Relaxed structures from a DFT study of these cases:
- tris(acetylacetonato)ruthenium adsorbed on amorphous Ta2O5 with 4.7 OH per nm²
- the reaction O-H* + Ru(acac)3 → O-Ru(acac)2* + Hacac (Ru(acac)3 = tris(acetylacetonato)ruthenium) on amorphous Ta2O5 with 4.7 OH per nm²
- the reaction Ru(acac)3 → Ru(acac)2* + acac* (Ru(acac)3 = tris(acetylacetonato)ruthenium) on amorphous Ta2O5 with 4.7 OH per nm²

They can include metastable forms and reference structures, such as a clean host or a free molecule. Learned potentials proposed many of the starting structures, and made any amorphous part.

A slab (C10H25O70RuTa24, net moment 1 μB), relaxed in r2SCAN+rVV10 with the first 49 atoms held:
130
Lattice="11.1278 0 0 -0.443 11.4116 0 0 0 35" pbc="T T F"
H 3.724 9.519 6
H 2.882 7.387 6.176
O 2.842 9.295 6.318
O 2.924 6.495 6.567
H 0.595 9.244 6.573
H 1.854 0.684 7.546
O 0.745 9.534 7.479
H 6.773 5.905 7.679
O 9.882 7.999 7.74
O 7.698 6.181 7.752
O 4.599 10.292 7.785
O 2.536 0.328 8.125
O 4.84 5.154 8.054
Ta 2.679 9.712 8.248
Ta 3.183 6.081 8.387
O 7.596 0.341 8.471
O 9.711 10.951 8.577
H 5.228 4.592 8.747
O 1.61 5.16 8.701
O 10.525 2.332 8.774
O 10.202 5.142 8.752
Ta 9.133 6.652 8.841
O 3.209 7.957 8.753
Ta 5.841 0.005 9.033
O 1.934 2.64 8.963
Ta 10.502 9.309 9.037
O 4.866 1.625 9.154
Ta 9.224 1.087 9.33
Ta 0.372 3.85 9.551
O 7.918 2.576 9.663
O 1.227 9.526 9.707
Ta 3.028 1.444 9.814
O 8.508 8.423 9.819
O 3.427 10.754 9.916
O -0.254 7.551 10.128
O 3.652 5.792 10.381
O 8.093 5.994 10.474
O 5.946 4.169 10.618
O 5.814 10.594 10.649
Ta 7.89 4.029 10.814
O 9.86 3.814 10.904
O 9.649 0.663 11.041
O 5.704 8.032 10.97
O 10.435 9.963 11.014
O 1.763 1.004 11.234
O 3.557 2.826 11.165
O 1.224 3.877 11.188
Ta 7.494 7.897 11.373
O 2.809 8.551 11.393
Ta 0.809 8.428 11.546
Ta 4.326 4.612 11.55
Ta 4.375 9.518 11.612
Ta -0.214 11.402 12.224
O 1.229 6.759 12.404
O 7.696 9.4 12.472
O 3.772 11.199 12.522
O -0.034 2.026 12.558
O 8.015 3.524 12.589
Ta 1.961 2.71 12.716
O 10.217 8.1 12.718
O 0.992 9.986 12.723
O 2.923 4.597 12.949
O 5.378 5.52 12.875
Ta 10.058 3.599 12.961
O 9.98 5.436 12.989
O 7.715 6.817 12.992
O 4.831 9.004 13.352
O 3.574 2.278 13.675
O 9.683 11.11 13.694
O 1.625 0.871 13.784
O 0.8 3.916 13.847
Ta 1.747 5.839 14.015
Ta 3.474 0.365 14.096
Ta 9.659 7.02 14.084
O 3.049 7.164 14.246
Ta 8.177 10.154 14.173
Ta 6.5 5.95 14.309
O 6.661 11.277 14.25
O 9.413 3.16 14.729
O 0.153 6.657 14.928
O 8.667 8.483 14.967
O 2.874 10.042 14.984
Ta 4.021 8.536 15.139
O 8.344 5.681 15.163
O 5.674 7.249 15.232
O 6.288 4.297 15.264
O 4.769 0.783 15.514
Ta 8.021 3.734 15.84
O 2.367 5.257 15.812
Ta 6.495 0.302 16.089
O 7.362 2.026 16.203
H 1.976 4.488 16.234
O 5.344 9.71 16.212
O 7.98 10.733 16.157
H 3.032 6.871 16.747
O 3.412 7.769 16.792
H 8.291 10.237 16.926
H 5.668 9.296 17.037
H 10.603 11.34 16.951
H 7.076 6.754 17.389
O 8.619 4.2 17.593
H 9 5.074 17.726
O 6.501 0.158 17.963
H 5.424 6.776 17.954
C -0.329 11.139 18.01
H -0.087 10.081 18.103
H 0.966 0.33 18.319
C 6.46 6.7 18.292
O 6.411 9.001 18.71
C 10.014 0.064 18.797
H 6.632 5.747 18.788
O 8.675 10.541 18.774
C 6.795 7.865 19.161
H 10.738 1.962 19.342
C 9.889 1.298 19.426
Ru 6.892 10.804 19.506
C 8.78 1.788 20.127
H 8.078 3.777 20.225
O 7.679 1.16 20.305
C 7.467 7.679 20.375
H 9.797 3.62 20.632
H 7.72 6.661 20.635
C 8.819 3.156 20.732
O 7.499 9.912 21.199
C 7.755 8.664 21.323
H 8.541 3.097 21.786
C 8.374 8.283 22.634
H 8.608 7.222 22.685
H 9.283 8.867 22.786
H 7.689 8.54 23.444

A slab (C10H25O70RuTa24, net moment 1 μB), relaxed in r2SCAN+rVV10 with the first 49 atoms held:
130
Lattice="11.1278 0 0 -0.443 11.4116 0 0 0 35" pbc="T T F"
H 3.724 9.519 6
H 2.882 7.387 6.176
O 2.842 9.295 6.318
O 2.924 6.495 6.567
H 0.595 9.244 6.573
H 1.854 0.684 7.546
O 0.745 9.534 7.479
H 6.773 5.905 7.679
O 9.882 7.999 7.74
O 7.698 6.181 7.752
O 4.599 10.292 7.785
O 2.536 0.328 8.125
O 4.84 5.154 8.054
Ta 2.679 9.712 8.248
Ta 3.183 6.081 8.387
O 7.596 0.341 8.471
O 9.711 10.951 8.577
H 5.228 4.592 8.747
O 1.61 5.16 8.701
O 10.525 2.332 8.774
O 10.202 5.142 8.752
Ta 9.133 6.652 8.841
O 3.209 7.957 8.753
Ta 5.841 0.005 9.033
O 1.934 2.64 8.963
Ta 10.502 9.309 9.037
O 4.866 1.625 9.154
Ta 9.224 1.087 9.33
Ta 0.372 3.85 9.551
O 7.918 2.576 9.663
O 1.227 9.526 9.707
Ta 3.028 1.444 9.814
O 8.508 8.423 9.819
O 3.427 10.754 9.916
O -0.254 7.551 10.128
O 3.652 5.792 10.381
O 8.093 5.994 10.474
O 5.946 4.169 10.618
O 5.814 10.594 10.649
Ta 7.89 4.029 10.814
O 9.86 3.814 10.904
O 9.649 0.663 11.041
O 5.704 8.032 10.97
O 10.435 9.963 11.014
O 1.763 1.004 11.234
O 3.557 2.826 11.165
O 1.224 3.877 11.188
Ta 7.494 7.897 11.373
O 2.809 8.551 11.393
Ta 0.811 8.431 11.546
Ta 4.327 4.613 11.551
Ta 4.376 9.516 11.613
Ta -0.221 11.406 12.223
O 1.234 6.765 12.409
O -0.039 2.03 12.548
O 7.705 9.4 12.468
O 3.758 11.192 12.514
O 8.015 3.531 12.594
Ta 1.958 2.709 12.713
O 10.223 8.106 12.725
O 0.997 9.994 12.719
O 5.375 5.525 12.877
Ta 10.062 3.603 12.961
O 2.927 4.591 12.953
O 9.982 5.442 12.983
O 7.716 6.82 12.993
O 4.828 9.004 13.353
O 3.563 2.259 13.667
O 9.676 11.112 13.693
O 1.599 0.872 13.787
O 0.801 3.919 13.844
Ta 1.754 5.838 14.017
Ta 3.441 0.344 14.083
Ta 9.665 7.019 14.084
O 3.073 7.148 14.246
Ta 8.176 10.145 14.174
O 6.638 11.238 14.231
Ta 6.493 5.962 14.313
O 9.433 3.156 14.731
O 0.16 6.659 14.923
O 8.664 8.479 14.972
O 2.866 10.028 14.986
Ta 4.023 8.53 15.147
O 8.347 5.673 15.153
O 5.69 7.275 15.239
O 6.27 4.333 15.294
O 4.739 0.778 15.492
Ta 8.022 3.747 15.815
O 2.349 5.263 15.823
Ta 6.467 0.313 16.048
O 7.345 2.022 16.072
O 5.332 9.725 16.227
O 7.971 10.755 16.152
H 1.876 4.562 16.278
H 3.036 6.861 16.755
O 3.416 7.76 16.793
H 8.313 10.302 16.932
H 10.841 0.61 16.962
H 5.713 9.308 17.024
H 7.565 7.051 17.276
O 8.586 4.07 17.601
O 6.461 0.256 17.938
H 5.933 6.795 17.862
C 11.098 0.427 18.012
H -0.081 10.823 18.076
H 8.794 3.303 18.157
C 6.974 6.876 18.181
H 0.734 1.14 18.31
H 7.31 5.949 18.637
O 6.596 9.133 18.668
C 9.856 0.565 18.835
O 8.648 10.941 18.796
C 7.134 8.047 19.086
C 9.587 1.751 19.529
H 10.376 2.491 19.524
Ru 6.843 10.959 19.505
C 8.434 2.064 20.269
C 7.816 7.921 20.304
O 7.404 1.318 20.378
H 8.223 6.946 20.527
H 7.44 3.9 20.664
H 9.212 4.005 20.807
C 8.342 3.377 20.988
O 7.497 10.102 21.203
C 7.933 8.9 21.291
H 8.244 3.193 22.059
H 8.923 7.538 22.643
C 8.582 8.57 22.601
H 9.429 9.239 22.761
H 7.874 8.752 23.411

A slab (H12O66Ta24), relaxed in r2SCAN+rVV10 with the first 49 atoms held:
102
Lattice="11.1278 0 0 -0.443 11.4116 0 0 0 35" pbc="T T F"
H 3.724 9.519 6
H 2.882 7.387 6.176
O 2.842 9.295 6.318
O 2.924 6.495 6.567
H 0.595 9.244 6.573
H 1.854 0.684 7.546
O 0.745 9.534 7.479
H 6.773 5.905 7.679
O 9.882 7.999 7.74
O 7.698 6.181 7.752
O 4.599 10.292 7.785
O 2.536 0.328 8.125
O 4.84 5.154 8.054
Ta 2.679 9.712 8.248
Ta 3.183 6.081 8.387
O 7.596 0.341 8.471
O 9.711 10.951 8.577
H 5.228 4.592 8.747
O 1.61 5.16 8.701
O 10.525 2.332 8.774
O 10.202 5.142 8.752
Ta 9.133 6.652 8.841
O 3.209 7.957 8.753
Ta 5.841 0.005 9.033
O 1.934 2.64 8.963
Ta 10.502 9.309 9.037
O 4.866 1.625 9.154
Ta 9.224 1.087 9.33
Ta 0.372 3.85 9.551
O 7.918 2.576 9.663
O 1.227 9.526 9.707
Ta 3.028 1.444 9.814
O 8.508 8.423 9.819
O 3.427 10.754 9.916
O -0.254 7.551 10.128
O 3.652 5.792 10.381
O 8.093 5.994 10.474
O 5.946 4.169 10.618
O 5.814 10.594 10.649
Ta 7.89 4.029 10.814
O 9.86 3.814 10.904
O 9.649 0.663 11.041
O 5.704 8.032 10.97
O 10.435 9.963 11.014
O 1.763 1.004 11.234
O 3.557 2.826 11.165
O 1.224 3.877 11.188
Ta 7.494 7.897 11.373
O 2.809 8.551 11.393
Ta 0.811 8.428 11.544
Ta 4.328 4.613 11.552
Ta 4.378 9.512 11.611
Ta -0.208 11.406 12.215
O 1.217 6.759 12.401
O 7.703 9.411 12.463
O 3.759 11.203 12.509
O -0.042 2.032 12.558
O 8.009 3.508 12.586
Ta 1.953 2.716 12.716
O 10.201 8.101 12.715
O 0.994 9.985 12.723
O 5.369 5.528 12.884
Ta 10.042 3.594 12.976
O 2.923 4.592 12.952
O 9.953 5.434 12.997
O 7.693 6.829 13.002
O 4.824 9.001 13.342
O 3.568 2.275 13.68
O 9.699 11.112 13.692
O 1.617 0.871 13.769
O 0.792 3.926 13.839
Ta 1.749 5.84 14.013
Ta 3.461 0.364 14.077
Ta 9.653 7.023 14.085
O 3.077 7.151 14.205
Ta 8.195 10.157 14.156
O 6.695 11.299 14.244
Ta 6.478 5.966 14.327
O 9.404 3.173 14.752
O 0.153 6.668 14.91
O 8.652 8.492 14.967
O 2.892 10.06 15.009
Ta 3.993 8.527 15.145
O 8.327 5.686 15.159
O 6.273 4.302 15.261
O 5.664 7.262 15.278
O 4.81 0.78 15.465
O 2.335 5.283 15.817
Ta 8.014 3.784 15.857
Ta 6.516 0.347 16.058
O 5.411 9.696 16.141
O 7.349 2.046 16.218
O 7.993 10.756 16.17
H 1.854 4.619 16.318
H 6.088 9.098 16.478
H 2.972 6.874 16.757
O 3.329 7.783 16.76
H 8.394 10.304 16.916
O 8.536 4.225 17.617
O 6.361 0.177 17.965
H 8.437 3.663 18.39
H 5.539 10.85 18.445

A slab (C15H33O72RuTa24, net moment 1 μB), relaxed in r2SCAN+rVV10 with the first 49 atoms held:
145
Lattice="11.1278 0 0 -0.443 11.4116 0 0 0 35" pbc="T T F"
H 3.724 9.519 6
H 2.882 7.387 6.176
O 2.842 9.295 6.318
O 2.924 6.495 6.567
H 0.595 9.244 6.573
H 1.854 0.684 7.546
O 0.745 9.534 7.479
H 6.773 5.905 7.679
O 9.882 7.999 7.74
O 7.698 6.181 7.752
O 4.599 10.292 7.785
O 2.536 0.328 8.125
O 4.84 5.154 8.054
Ta 2.679 9.712 8.248
Ta 3.183 6.081 8.387
O 7.596 0.341 8.471
O 9.711 10.951 8.577
H 5.228 4.592 8.747
O 1.61 5.16 8.701
O 10.525 2.332 8.774
O 10.202 5.142 8.752
Ta 9.133 6.652 8.841
O 3.209 7.957 8.753
Ta 5.841 0.005 9.033
O 1.934 2.64 8.963
Ta 10.502 9.309 9.037
O 4.866 1.625 9.154
Ta 9.224 1.087 9.33
Ta 0.372 3.85 9.551
O 7.918 2.576 9.663
O 1.227 9.526 9.707
Ta 3.028 1.444 9.814
O 8.508 8.423 9.819
O 3.427 10.754 9.916
O -0.254 7.551 10.128
O 3.652 5.792 10.381
O 8.093 5.994 10.474
O 5.946 4.169 10.618
O 5.814 10.594 10.649
Ta 7.89 4.029 10.814
O 9.86 3.814 10.904
O 9.649 0.663 11.041
O 5.704 8.032 10.97
O 10.435 9.963 11.014
O 1.763 1.004 11.234
O 3.557 2.826 11.165
O 1.224 3.877 11.188
Ta 7.494 7.897 11.373
O 2.809 8.551 11.393
Ta 0.805 8.438 11.542
Ta 4.326 4.61 11.552
Ta 4.38 9.51 11.605
Ta 0.23 0 12.227
O 1.226 6.768 12.409
O 7.66 9.416 12.451
O 3.761 11.205 12.465
O -0.041 2.037 12.558
O 8.01 3.519 12.588
Ta 1.951 2.707 12.726
O 10.196 8.089 12.695
O 0.983 9.98 12.734
O 5.381 5.504 12.891
Ta 10.045 3.602 12.969
O 2.926 4.601 12.96
O 9.965 5.437 12.996
O 7.696 6.821 12.997
O 4.829 9.029 13.363
O 3.553 2.276 13.71
O 9.67 11.13 13.68
O 1.621 0.871 13.76
O 0.795 3.929 13.849
Ta 1.74 5.847 14.007
Ta 3.5 0.34 14.057
Ta 9.641 7.033 14.082
Ta 8.147 10.191 14.145
O 3.061 7.17 14.245
Ta 6.503 5.95 14.323
O 6.668 11.339 14.332
O 9.401 3.156 14.738
O 0.145 6.682 14.916
O 8.652 8.508 14.927
O 2.864 10.043 15.001
Ta 4.011 8.539 15.148
O 8.331 5.678 15.165
O 4.922 0.688 15.3
O 6.293 4.266 15.252
O 5.672 7.258 15.252
O 2.315 5.306 15.838
Ta 8.011 3.711 15.861
O 8.007 10.71 16.119
Ta 6.532 0.264 16.23
H 3.846 2.703 16.225
H -0.069 10.074 16.185
O 7.418 1.985 16.313
H 1.79 4.639 16.29
O 5.328 9.71 16.344
H 2.957 6.895 16.733
O 3.35 7.789 16.784
H 8.369 10.13 16.808
H 0.148 8.543 17.026
H 5.739 9.166 17.04
C 0.195 9.625 17.15
C 4.06 2.912 17.276
H 4.987 3.487 17.261
H 5.642 6.364 17.312
H 1.215 9.923 17.387
O 8.573 4.247 17.595
H 3.27 3.53 17.696
O 5.307 0.933 17.779
H 8.781 5.167 17.796
C 4.255 1.659 18.065
O 9.224 9.445 18.174
C 10.358 10.092 18.193
O 6.835 11.141 18.207
C 5.771 6.184 18.38
H 6.022 5.144 18.571
H 6.667 0.263 18.74
O 6.646 8.351 18.678
H 4.804 6.412 18.837
H 0.976 0.159 18.915
H 4.194 10.213 18.863
C 6.794 7.107 18.95
C 10.673 11.148 19.029
C 3.404 1.341 19.092
H 2.606 2.046 19.295
Ru 7.777 9.852 19.419
C 7.794 6.595 19.792
H 7.826 5.52 19.906
C 4.051 10.548 19.89
C 3.447 0.225 20.011
C 10.302 0.328 20.006
H 10.784 2.387 20.103
H 5.009 10.939 20.256
O 8.676 11.355 20.309
H 3.757 9.718 20.531
C 8.62 7.343 20.631
O 8.606 8.623 20.72
C 10.817 1.511 20.757
O 2.62 0.144 20.922
H 0.731 1.339 21.04
H 10.572 7.031 21.4
H 9.535 5.584 21.472
H 10.196 1.701 21.63
C 9.559 6.665 21.578
H 9.299 6.937 22.603
